Relaxed structures: Ca0.5Pb0.5TiO3/NaTaO3 on SrTiO3(001)

Each layer is strained to the substrate's lattice, and an alloy is one ordered cell. In a superlattice, the layers' middles were held while the interfaces relaxed.

A superlattice of the two layers (Ca5Na13O72Pb6Ta13Ti11), relaxed in r2SCAN:
120
Lattice="5.524 0 0 0 5.524 0 0 0 46.4425" pbc="T T T"
O 4.232 4.062 0.208
O 3.919 1.219 0.321
O 0.347 0.021 1.93
Pb 5.49 2.579 1.937
O 2.474 2.926 1.932
Ca 2.788 5.318 1.968
O 3.95 1.252 3.582
O 4.219 4.085 3.696
Ti 0.04 5.426 3.847
Ti 2.776 2.669 3.867
O 1.261 1.525 4.027
O 1.528 4.343 4.137
Ca 2.788 0.067 5.81
O 5.181 0.104 5.792
O 3.011 2.624 5.791
Pb 0.046 2.758 5.801
O 1.525 4.287 7.434
O 1.298 1.464 7.555
Ti 0 0 7.717
Ti 2.762 2.762 7.717
O 4.226 4.06 7.879
O 3.999 1.237 8
Pb 5.478 2.699 9.646
O 2.504 2.915 9.646
Ca 2.765 5.403 9.646
O 0.345 5.46 9.646
O 3.999 1.237 11.292
O 4.226 4.06 11.414
Ti 0 0 11.576
Ti 2.762 2.762 11.576
O 1.298 1.464 11.737
O 1.525 4.287 11.859
Ca 2.759 0.121 13.505
O 5.179 0.064 13.505
O 3.02 2.609 13.505
Pb 0.046 2.825 13.505
O 1.555 4.287 15.147
O 1.306 1.469 15.264
Ti 2.713 2.779 15.416
Ti 5.465 5.523 15.43
O 4.255 4.044 15.577
O 4.005 1.211 15.712
Pb 5.484 2.643 17.344
O 2.522 2.923 17.347
O 0.339 5.485 17.347
Ca 2.766 5.368 17.366
O 4.006 1.301 18.988
O 4.188 4.109 19.126
Ti 2.78 2.664 19.254
Ti 0.047 5.412 19.263
O 1.275 1.492 19.385
O 1.451 4.26 19.497
Na 2.828 5.476 21.045
Pb 0.044 2.693 21.087
O 5.23 0.118 21.245
O 2.974 2.656 21.243
O 1.594 4.367 22.909
O 1.166 1.61 23.064
Ta 2.79 2.709 23.2
Ta 0.044 5.472 23.176
O 4.333 3.971 23.407
O 3.965 1.218 23.476
O 0.371 0.031 25.126
Na 5.521 2.608 25.143
O 2.403 2.899 25.129
Na 2.797 5.37 25.132
O 3.963 1.202 26.773
O 4.337 3.958 26.804
Ta 2.772 2.739 27.057
Ta 0.016 5.496 27.059
O 1.201 1.566 27.304
O 1.57 4.328 27.351
Na 2.749 0.11 29.001
O 3.148 2.689 28.991
Na 0.023 2.866 28.99
O 5.139 5.473 28.991
O 1.205 1.556 30.651
O 1.557 4.318 30.651
Ta 0 0 30.922
Ta 2.762 2.762 30.922
O 3.967 1.206 31.193
O 4.319 3.968 31.193
O 0.379 0.065 32.862
Na 5.501 2.646 32.862
O 2.383 2.827 32.862
Na 2.785 5.408 32.862
O 3.967 1.206 34.531
O 4.319 3.968 34.531
Ta 0 0 34.802
Ta 2.762 2.762 34.802
O 1.205 1.556 35.073
O 1.557 4.318 35.073
Na 2.739 0.116 36.742
O 3.141 2.697 36.742
Na 0.023 2.878 36.742
O 5.145 5.459 36.742
O 1.201 1.56 38.411
O 1.56 4.322 38.402
Ta 2.759 2.749 38.667
Ta 0.002 5.509 38.692
O 3.961 1.207 38.956
O 4.319 3.965 38.952
O 0.376 0.065 40.62
Na 5.49 2.612 40.622
O 2.373 2.852 40.611
Na 2.792 5.375 40.617
O 3.96 1.211 42.273
O 4.314 3.973 42.301
Ta 2.75 2.711 42.52
Ta 0.011 5.478 42.584
O 1.192 1.574 42.802
O 1.562 4.325 42.835
Na 2.774 0.014 44.527
O 3.13 2.692 44.484
Na 5.519 2.796 44.489
O 5.166 5.516 44.502
O 1.169 1.579 46.225
O 1.509 4.334 46.207
Ta 2.735 2.695 46.376
Ti 0.011 5.429 46.375
